Relaxed structures: In0.5625Ga0.4375P/Al0.1875Ga0.8125As on GaAs(001)

Each layer is strained to the substrate's lattice, and an alloy is one quasirandom cell.

A superlattice of the two layers (Al4As24Ga31In13P24), relaxed in r2SCAN:
96
Lattice="7.9917 0 0 0 7.9917 0 0 0 34.1351" pbc="T T T"
Ga 4.018 4.019 0.741
In 7.973 4.012 0.724
In 4.017 7.978 0.789
In 7.968 7.972 0.787
P 2.091 4.082 2.112
P 5.905 3.996 2.191
P 1.996 7.897 2.291
P 5.992 0.009 2.369
In 2.013 2.053 3.629
Ga 5.976 2.059 3.609
Ga 2.014 5.93 3.582
Ga 5.978 5.941 3.586
P 3.998 5.896 4.913
P 7.988 5.883 4.89
P 4.112 2.099 5.039
P 7.875 2.107 5.012
Ga 4.033 4.038 6.376
Ga 7.954 4.036 6.371
In 4.033 7.954 6.387
In 7.948 7.954 6.388
P 1.999 4.005 7.635
P 2.006 0.009 7.849
P 5.992 4.107 7.757
P 5.978 7.886 7.97
In 2.024 2.074 9.28
In 5.975 2.062 9.284
In 2.021 5.935 9.277
Ga 5.98 5.933 9.276
P 7.885 5.96 10.647
P 4.111 5.873 10.737
P 0.004 2.014 10.773
P 4 2.123 10.865
Ga 4.042 4.04 12.247
In 7.946 7.942 12.21
In 4.036 7.955 12.202
In 7.956 4.031 12.255
P 2.102 4.116 13.611
P 5.898 4.002 13.741
P 1.998 7.867 13.676
P 5.987 7.991 13.806
In 2.015 2.012 15.025
Ga 5.967 2.015 15.085
Ga 2.022 5.973 15.069
Ga 5.972 5.98 15.089
P 0.003 5.973 16.386
P 3.994 5.995 16.431
P 4.075 1.995 16.495
P 7.903 2.012 16.452
Ga 7.975 4.007 17.747
Al 7.974 7.976 17.714
Ga 4.01 4.008 17.762
Ga 4.009 7.977 17.769
As 1.983 7.99 19.138
As 1.994 3.994 19.153
As 5.995 4.012 19.186
As 6.006 7.969 19.172
Ga 1.996 1.995 20.565
Ga 5.995 1.994 20.57
Ga 1.996 5.993 20.567
Ga 5.995 5.992 20.603
As 0.001 1.995 21.991
As 3.994 1.994 21.987
As 0.009 5.994 22.003
As 3.987 5.994 21.998
Al 0.003 0.001 23.406
Ga 3.992 0 23.414
Al 0.003 3.992 23.404
Ga 3.993 3.992 23.411
As 1.994 0.001 24.826
As 1.994 3.994 24.826
As 5.997 3.995 24.821
As 5.997 7.991 24.822
Ga 1.998 1.997 26.242
Ga 5.994 1.997 26.241
Ga 1.998 5.993 26.243
Ga 5.993 5.993 26.242
As 3.994 1.997 27.648
As 0.002 1.989 27.662
As 0.001 6.002 27.668
As 3.995 5.994 27.655
Al 0.003 0.003 29.099
Ga 3.995 0.004 29.065
Ga 0.002 3.993 29.067
Ga 3.994 3.992 29.06
As 2.021 0.004 30.506
As 5.973 0.01 30.493
As 2.003 3.993 30.482
As 5.99 3.987 30.47
Ga 2.026 2.01 31.922
Ga 5.968 2.009 31.917
Ga 2.026 5.984 31.909
Ga 5.971 5.984 31.877
As 7.977 6.01 33.237
As 0 1.978 33.274
As 4.018 5.915 33.341
As 3.998 2.083 33.38
